Relaxed structures: Fd-3m NdMg2(110) on I-42d CdSnAs2(110)

2 cells of NdMg2(110) on 2 of CdSnAs2(110), with [001] along [1-10]; the film is strained by +0.0% and −2.0% in the plane and +0.9% along its normal. The learned potential PET-MAD placed the film on the substrate, for up to three pairs of terminations. DFT then relaxed up to 6 Å on each side of the interface, with the rest of the substrate held and the rest of the film rigid, and the same atoms of each slab alone.

The interface (44 As, 22 Cd, 32 Mg, 16 Nd and 22 Sn atoms), relaxed in r2SCAN+rVV10:
136
Lattice="5.0674 7.0182 0 -9.7201 7.0182 0 0 0 48" pbc="T T F"
As -4.935 6.305 6.696
As 2.459 6.305 6.696
As -0.15 2.714 6.965
As -2.477 9.732 6.965
Cd -5.174 3.846 7.551
Cd 2.219 3.846 7.551
Sn -2.75 7.201 7.556
Sn 4.644 7.2 7.556
Cd -5.932 6.981 9.084
Cd 1.462 6.981 9.084
Sn -1.194 3.55 9.214
As -8.466 6.177 9.246
As -1.072 6.177 9.246
Sn -3.52 10.568 9.214
As -5.974 9.634 9.287
As 1.42 9.633 9.287
Cd -0.014 0.013 11.433
As 0.027 2.658 11.384
Sn 2.511 3.5 11.414
As -4.835 6.132 11.386
As 2.559 6.132 11.386
Cd -2.34 7.031 11.433
As -2.299 9.677 11.384
Sn 0.185 10.518 11.414
As -5.983 9.634 13.544
As 1.411 9.634 13.544
Cd -1.163 3.509 13.564
As -8.494 6.157 13.583
As -1.1 6.157 13.583
Sn -6.023 7.018 13.564
Sn 1.371 7.018 13.564
Cd -3.489 10.527 13.564
Sn 0 0 15.728
As 0.041 2.616 15.747
Cd -4.86 3.509 15.728
Cd 2.534 3.509 15.728
As -4.797 6.157 15.709
As 2.597 6.157 15.709
Sn -2.326 7.018 15.728
As -2.286 9.634 15.747
As -3.634 2.648 17.911
Sn -1.163 3.509 17.892
As -1.123 6.125 17.873
Cd -6.023 7.018 17.892
Cd 1.371 7.018 17.892
As -5.96 9.666 17.911
Sn -3.489 10.527 17.892
As -3.449 13.143 17.873
As 0.063 2.648 20.037
As -2.263 9.666 20.037
Cd 0 0 20.056
Sn -4.86 3.509 20.056
Sn 2.534 3.509 20.056
As -4.82 6.125 20.076
As 2.574 6.125 20.076
Cd -2.326 7.018 20.056
Cd -1.163 3.509 22.22
As -8.494 6.157 22.24
As -1.1 6.157 22.24
Sn -6.023 7.018 22.22
Sn 1.371 7.018 22.22
As -5.983 9.634 22.201
As 1.411 9.634 22.201
Cd -3.489 10.527 22.22
Cd 2.332 3.614 24.214
Sn -2.365 6.993 24.343
As -2.086 9.601 24.26
As -4.821 6.092 24.397
As 2.556 6.237 24.412
Sn -9.707 7.032 24.416
As -0.072 2.619 24.479
Cd -4.662 3.439 24.517
As -5.828 9.524 26.021
Sn -3.469 10.548 26.236
As -1.093 6.099 26.426
Cd 1.293 7.442 26.425
Cd -6.046 6.925 26.652
As -3.558 13.151 26.691
Sn -1.14 3.427 26.804
As -3.768 3.029 27.02
Cd -2.94 6.77 28.142
Sn -7.109 10.169 28.135
As 2.108 5.749 28.426
As -2.819 9.457 28.565
Cd -4.937 12.507 29.056
Sn -0.205 9.054 29.226
As -5.547 6.6 29.385
As -0.724 3.122 29.542
Mg -0.343 5.988 29.955
Nd -8.204 8.022 30.182
Nd -3.43 4.401 30.316
Mg -5.082 9.566 30.348
Nd 2.69 7.801 30.396
Nd -2.085 11.408 30.595
Mg 2.135 4.363 30.755
Mg -2.681 7.745 30.791
Mg -5.031 12.316 32.036
Mg -0.31 3.574 32.148
Mg -5.216 7.03 32.083
Mg -0.199 8.717 32.151
Mg -0.328 0.89 33.532
Mg -2.785 2.622 33.561
Mg -5.199 4.391 33.612
Nd -2.065 6.104 33.642
Mg -7.637 6.173 33.614
Nd -3.309 9.608 33.643
Nd -6.902 9.698 33.598
Nd 1.628 6.148 33.689
Mg -0.279 3.484 35.163
Mg -5.148 7.003 35.169
Mg -0.172 8.783 35.174
Mg -5.016 12.317 35.158
Nd -3.341 4.366 36.713
Mg 2.209 4.383 36.703
Mg -0.218 6.139 36.704
Nd -8.201 7.875 36.713
Mg -2.651 7.893 36.703
Nd 2.902 7.914 36.714
Mg -5.079 9.648 36.704
Nd -1.958 11.423 36.714
Mg -0.258 3.519 38.256
Mg -5.118 7.029 38.256
Mg -0.18 8.752 38.255
Mg -5.04 12.261 38.255
Mg -0.33 0.87 39.822
Mg -2.757 2.631 39.819
Mg -5.19 4.379 39.822
Mg -7.617 6.14 39.819
Nd 1.608 6.097 39.791
Nd -2.05 6.172 39.792
Nd -3.252 9.606 39.791
Nd -6.91 9.681 39.792
Mg -0.204 3.601 41.303
Mg -5.064 7.11 41.303
Mg -0.235 8.661 41.303
Mg -5.095 12.17 41.303

The strained slab of Fd-3m NdMg2(110) alone (32 Mg and 16 Nd atoms), relaxed in r2SCAN+rVV10:
48
Lattice="5.0674 7.0182 0 -9.7201 7.0182 0 0 0 24" pbc="T T F"
Mg 2.192 4.384 6.689
Mg -0.238 6.138 6.69
Mg -2.668 7.893 6.689
Mg -5.097 9.648 6.691
Nd -3.315 4.434 6.831
Nd 2.839 7.842 6.831
Nd -8.175 7.943 6.831
Nd -2.02 11.351 6.831
Mg -0.319 3.465 8.082
Mg -5.179 6.975 8.082
Mg -0.156 8.811 8.083
Mg -5.016 12.32 8.083
Nd 1.583 6.098 9.645
Nd -2.059 6.179 9.643
Nd -3.277 9.608 9.645
Nd -6.919 9.688 9.643
Mg -0.341 0.875 9.695
Mg -2.771 2.63 9.694
Mg -5.201 4.384 9.695
Mg -7.631 6.139 9.694
Mg -0.286 3.511 11.218
Mg -5.146 7.02 11.218
Mg -0.189 8.768 11.218
Mg -5.049 12.277 11.218
Nd -3.358 4.367 12.765
Mg 2.192 4.384 12.755
Mg -0.236 6.139 12.756
Nd -8.218 7.876 12.765
Mg -2.668 7.893 12.755
Nd 2.884 7.914 12.766
Mg -5.096 9.648 12.756
Nd -1.976 11.423 12.766
Mg -0.275 3.52 14.308
Mg -5.135 7.029 14.308
Mg -0.197 8.753 14.307
Mg -5.057 12.262 14.307
Nd 1.591 6.098 15.843
Nd -2.067 6.173 15.844
Nd -3.269 9.607 15.843
Nd -6.927 9.682 15.844
Mg -0.347 0.871 15.874
Mg -2.774 2.631 15.871
Mg -5.207 4.38 15.874
Mg -7.634 6.141 15.871
Mg -0.221 3.601 17.355
Mg -5.081 7.11 17.355
Mg -0.252 8.661 17.355
Mg -5.112 12.17 17.355

The interface (44 As, 22 Cd, 32 Mg, 16 Nd and 22 Sn atoms), relaxed in r2SCAN+rVV10:
136
Lattice="5.0674 7.0182 0 -9.7201 7.0182 0 0 0 50.4" pbc="T T F"
As -4.935 6.305 7.675
As 2.459 6.305 7.675
As -0.15 2.714 7.944
As -2.477 9.732 7.944
Cd -5.174 3.846 8.53
Cd 2.219 3.846 8.53
Sn -2.75 7.201 8.534
Sn 4.644 7.2 8.534
Cd -5.932 6.981 10.063
Cd 1.462 6.981 10.063
Sn -1.194 3.55 10.193
As -8.466 6.177 10.225
As -1.072 6.177 10.225
Sn -3.52 10.568 10.193
As -5.974 9.634 10.265
As 1.42 9.633 10.265
Cd -0.014 0.013 12.412
As 0.027 2.658 12.363
Sn 2.511 3.5 12.392
As -4.835 6.132 12.365
As 2.559 6.132 12.365
Cd -2.34 7.031 12.412
As -2.299 9.677 12.363
Sn 0.185 10.518 12.392
Cd -1.163 3.509 14.543
Sn -6.023 7.018 14.543
Sn 1.371 7.018 14.543
As -5.983 9.634 14.523
As 1.411 9.634 14.523
Cd -3.489 10.527 14.543
As -8.494 6.157 14.562
As -1.1 6.157 14.562
Sn 0 0 16.707
As 0.041 2.616 16.726
Cd -4.86 3.509 16.707
Cd 2.534 3.509 16.707
As -4.797 6.157 16.687
As 2.597 6.157 16.687
Sn -2.326 7.018 16.707
As -2.286 9.634 16.726
As -3.634 2.648 18.89
Sn -1.163 3.509 18.871
As -1.123 6.125 18.851
Cd -6.023 7.018 18.871
Cd 1.371 7.018 18.871
As -5.96 9.666 18.89
Sn -3.489 10.527 18.871
As -3.449 13.143 18.851
Cd 0 0 21.035
As 0.063 2.648 21.015
Sn -4.86 3.509 21.035
Sn 2.534 3.509 21.035
Cd -2.326 7.018 21.035
As -2.263 9.666 21.015
As -4.82 6.125 21.054
As 2.574 6.125 21.054
Cd -1.163 3.509 23.199
As -8.494 6.157 23.218
As -1.1 6.157 23.218
Sn -6.023 7.018 23.199
Sn 1.371 7.018 23.199
As -5.983 9.634 23.18
As 1.411 9.634 23.18
Cd -3.489 10.527 23.199
Cd 2.463 3.586 25.289
As -4.714 6.065 25.269
Sn -2.3 7.071 25.349
As 0.021 2.587 25.37
As 2.557 6.212 25.383
As -2.271 9.68 25.351
Cd 0.257 10.424 25.446
Sn -4.651 14.004 25.404
Cd -5.998 6.942 27.342
Sn -1.368 3.494 27.388
As -5.964 9.594 27.361
As -1.124 6.116 27.508
Sn -3.501 10.557 27.493
As -8.52 6.182 27.619
Cd 1.411 7.197 27.559
As -3.835 2.806 27.865
As -1.992 9.585 29.414
As 2.926 6.031 29.535
As -0.134 2.879 29.642
Sn -7.125 10.291 29.606
Cd -2.494 6.622 29.727
As -5.422 6.414 29.923
Cd -9.184 7.087 30.177
Mg 0.413 5.764 30.312
Mg -4.347 9.074 30.394
Sn -4.186 3.84 30.482
Nd 2.723 8.376 31.447
Nd -2.194 11.803 31.578
Mg -1.811 4.875 32.05
Mg -6.703 8.236 32.005
Nd -1.079 8.444 32.033
Nd -6.012 11.792 32.148
Mg 0.616 3.109 32.227
Mg -4.172 6.607 32.267
Mg -9.211 7.385 33.397
Mg 0.678 5.799 33.472
Mg -4.175 9.257 33.508
Mg -4.322 3.939 33.552
Nd -1.287 3.078 35.048
Mg 3.148 6.61 35.027
Mg 0.729 8.364 35.035
Nd -7.292 10.033 35.047
Mg -1.717 10.102 35.04
Nd -6.127 6.547 35.128
Nd -2.42 6.616 35.142
Mg -4.133 11.864 35.059
Mg -4.297 3.97 36.572
Mg 0.672 5.725 36.573
Mg -9.157 7.479 36.572
Mg -4.188 9.235 36.573
Mg 0.624 3.108 38.131
Mg -1.803 4.853 38.129
Mg -4.236 6.617 38.131
Nd 2.559 8.342 38.141
Mg -6.663 8.362 38.129
Nd -2.301 11.851 38.141
Nd -1.135 8.354 38.202
Nd -5.995 11.863 38.202
Mg -4.258 4.017 39.664
Mg -9.118 7.527 39.664
Mg 0.664 5.717 39.76
Mg -4.196 9.226 39.76
Nd -2.391 6.605 41.146
Nd -7.251 10.114 41.146
Nd -1.194 3.148 41.214
Nd -6.054 6.657 41.214
Mg 3.186 6.66 41.221
Mg 0.751 8.409 41.226
Mg -1.674 10.169 41.221
Mg -4.109 11.918 41.226
Mg -4.192 4.117 42.698
Mg -9.052 7.626 42.698

The strained slab of Fd-3m NdMg2(110) alone (32 Mg and 16 Nd atoms), relaxed in r2SCAN+rVV10:
48
Lattice="5.0674 7.0182 0 -9.7201 7.0182 0 0 0 25.6" pbc="T T F"
Mg 0.761 5.886 6.737
Mg -4.098 9.395 6.737
Mg 0.622 3.126 8.153
Mg -1.812 4.883 8.154
Mg -4.239 6.635 8.154
Mg -6.672 8.392 8.154
Nd -1.14 8.373 8.283
Nd -6 11.882 8.281
Nd 2.577 8.398 8.376
Nd -2.284 11.907 8.375
Mg -4.292 4.005 9.672
Mg -9.152 7.514 9.672
Mg 0.688 5.781 9.757
Mg -4.172 9.291 9.757
Nd -1.216 3.146 11.211
Nd -2.395 6.628 11.233
Nd -6.076 6.655 11.21
Nd -7.255 10.136 11.233
Mg 3.164 6.637 11.277
Mg 0.721 8.401 11.278
Mg -1.696 10.146 11.277
Mg -4.139 11.91 11.278
Mg -4.295 4.001 12.79
Mg 0.674 5.757 12.791
Mg -9.155 7.51 12.79
Mg -4.186 9.266 12.791
Mg 0.626 3.139 14.348
Mg -1.802 4.884 14.347
Mg -4.234 6.648 14.348
Mg -6.662 8.393 14.347
Nd -1.133 8.386 14.419
Nd 2.561 8.373 14.358
Nd -5.993 11.895 14.419
Nd -2.299 11.882 14.358
Mg -4.256 4.049 15.882
Mg -9.116 7.558 15.882
Mg 0.665 5.748 15.977
Mg -4.195 9.257 15.977
Nd -1.192 3.179 17.431
Nd -2.389 6.637 17.363
Nd -6.052 6.688 17.431
Mg 3.187 6.691 17.438
Mg 0.753 8.441 17.443
Nd -7.249 10.146 17.363
Mg -1.672 10.201 17.438
Mg -4.107 11.95 17.443
Mg -4.19 4.148 18.915
Mg -9.05 7.657 18.915

The interface (44 As, 22 Cd, 32 Mg, 16 Nd and 22 Sn atoms), relaxed in r2SCAN+rVV10:
136
Lattice="5.0674 7.0182 0 -9.7201 7.0182 0 0 0 48" pbc="T T F"
As -4.935 6.305 7.083
As 2.459 6.305 7.083
As -0.15 2.714 7.353
As -2.477 9.732 7.353
Cd -5.174 3.846 7.939
Cd 2.219 3.846 7.939
Sn -2.75 7.201 7.943
Sn 4.644 7.2 7.943
Cd -5.932 6.981 9.472
Cd 1.462 6.981 9.472
Sn -1.194 3.55 9.602
As -8.466 6.177 9.634
As -1.072 6.177 9.634
Sn -3.52 10.568 9.602
As -5.974 9.634 9.674
As 1.42 9.633 9.674
Cd -0.014 0.013 11.82
As 0.027 2.658 11.772
Sn 2.511 3.5 11.801
As -4.835 6.132 11.774
As 2.559 6.132 11.774
Cd -2.34 7.031 11.82
As -2.299 9.677 11.772
Sn 0.185 10.518 11.801
As -5.983 9.634 13.932
As 1.411 9.634 13.932
Cd -1.163 3.509 13.951
As -8.494 6.157 13.971
As -1.1 6.157 13.971
Sn -6.023 7.018 13.951
Sn 1.371 7.018 13.951
Cd -3.489 10.527 13.951
Sn 0 0 16.115
As 0.041 2.616 16.135
Cd -4.86 3.509 16.115
Cd 2.534 3.509 16.115
As -4.797 6.157 16.096
As 2.597 6.157 16.096
Sn -2.326 7.018 16.115
As -2.286 9.634 16.135
As -3.634 2.648 18.299
Sn -1.163 3.509 18.28
As -1.123 6.125 18.26
Cd -6.023 7.018 18.28
Cd 1.371 7.018 18.28
As -5.96 9.666 18.299
Sn -3.489 10.527 18.28
As -3.449 13.143 18.26
Cd 0 0 20.444
As 0.063 2.648 20.424
Sn -4.86 3.509 20.444
Sn 2.534 3.509 20.444
Cd -2.326 7.018 20.444
As -2.263 9.666 20.424
As -4.82 6.125 20.463
As 2.574 6.125 20.463
Cd -1.163 3.509 22.608
As -8.494 6.157 22.627
As -1.1 6.157 22.627
Sn -6.023 7.018 22.608
Sn 1.371 7.018 22.608
As -5.983 9.634 22.588
As 1.411 9.634 22.588
Cd -3.489 10.527 22.608
Cd 2.477 3.554 24.711
As 2.626 6.171 24.706
As -2.138 9.635 24.692
Sn 0.029 0.048 24.762
As 0.009 2.66 24.847
Cd -4.741 3.545 24.809
As -4.822 6.198 24.822
Sn -2.337 7.035 24.76
As -5.894 9.838 26.848
Sn -3.361 10.474 26.834
As -8.516 6.18 26.899
Cd 1.332 6.808 26.863
Sn -1.299 3.421 27.02
As -1.399 6.061 27.005
Cd -6.053 7.204 26.987
As 1.3 9.55 27.061
Cd -0.492 7.596 29.078
As 2.311 5.827 29.216
As -2.836 9.071 29.171
Sn -5.461 10.91 29.208
Sn -4.59 3.796 29.327
Mg -3.234 6.388 29.32
Cd -9.623 6.954 29.276
As -0.685 3.216 29.626
As -6.121 6.987 29.733
Mg 2.224 8.335 29.98
Mg -7.783 9.436 29.987
Mg -2.56 11.638 30.011
Nd 0.291 5.434 31.411
Nd -4.698 8.835 31.549
Mg -2.722 3.803 31.638
Nd -0.882 9.096 31.672
Mg -5.28 5.462 31.814
Nd 3.923 5.457 31.843
Mg -0.425 1.825 31.907
Mg -7.812 7.084 31.857
Mg -2.749 6.398 33.14
Mg 2.108 8.102 33.215
Mg -7.666 9.834 33.219
Mg -2.735 11.527 33.233
Nd -1.025 3.719 34.773
Nd -4.642 3.784 34.769
Mg 2.077 5.448 34.779
Mg -0.327 7.229 34.755
Mg -2.76 8.961 34.771
Mg -5.203 10.691 34.81
Nd -9.567 7.226 34.888
Nd -5.899 7.205 34.859
Mg -2.807 6.332 36.304
Mg 2.151 8.085 36.303
Mg -7.667 9.841 36.304
Mg -2.709 11.594 36.303
Mg -0.435 1.942 37.834
Mg -2.862 3.7 37.834
Mg -5.295 5.451 37.834
Mg -7.722 7.209 37.834
Nd 0.23 5.429 37.927
Nd -4.63 8.938 37.927
Nd -0.892 8.985 37.924
Nd -5.752 12.495 37.924
Mg -2.847 6.28 39.456
Mg 2.189 8.132 39.455
Mg -7.707 9.79 39.456
Mg -2.671 11.641 39.455
Nd -4.722 3.685 40.781
Nd -1.006 3.711 40.776
Nd -9.582 7.194 40.781
Nd -5.866 7.22 40.776
Mg 2.094 5.454 40.862
Mg -0.331 7.214 40.86
Mg -2.766 8.963 40.862
Mg -5.19 10.723 40.86

The strained slab of Fd-3m NdMg2(110) alone (32 Mg and 16 Nd atoms), relaxed in r2SCAN+rVV10:
48
Lattice="5.0674 7.0182 0 -9.7201 7.0182 0 0 0 24" pbc="T T F"
Mg -2.655 6.538 6.683
Mg 1.972 7.826 6.682
Mg -7.517 10.047 6.683
Mg -2.887 11.335 6.682
Mg -0.446 1.919 8.06
Mg -2.875 3.674 8.06
Mg -5.305 5.429 8.06
Mg -7.736 7.183 8.06
Nd 0.229 5.414 8.37
Nd -4.632 8.922 8.369
Nd -0.911 8.953 8.369
Nd -5.772 12.461 8.368
Mg -2.834 6.292 9.731
Mg 2.151 8.076 9.73
Mg -7.694 9.801 9.731
Mg -2.709 11.585 9.73
Nd -1.074 3.607 11.229
Nd -4.676 3.745 11.229
Nd -5.934 7.115 11.229
Nd -9.536 7.254 11.229
Mg 2.089 5.43 11.317
Mg -0.341 7.185 11.316
Mg -2.772 8.939 11.317
Mg -5.201 10.694 11.316
Mg -2.819 6.309 12.802
Mg 2.139 8.063 12.801
Mg -7.679 9.819 12.802
Mg -2.721 11.572 12.801
Mg -0.447 1.919 14.333
Mg -2.874 3.677 14.332
Mg -5.307 5.428 14.333
Mg -7.734 7.186 14.332
Nd 0.218 5.407 14.426
Nd -4.642 8.916 14.426
Nd -0.904 8.963 14.422
Nd -5.764 12.472 14.422
Mg -2.859 6.258 15.954
Mg 2.177 8.11 15.953
Mg -7.719 9.767 15.954
Mg -2.683 11.619 15.953
Nd -4.735 3.663 17.28
Nd -1.018 3.689 17.275
Nd -9.595 7.172 17.28
Nd -5.878 7.198 17.275
Mg 2.082 5.432 17.36
Mg -0.343 7.192 17.358
Mg -2.778 8.941 17.36
Mg -5.203 10.701 17.358
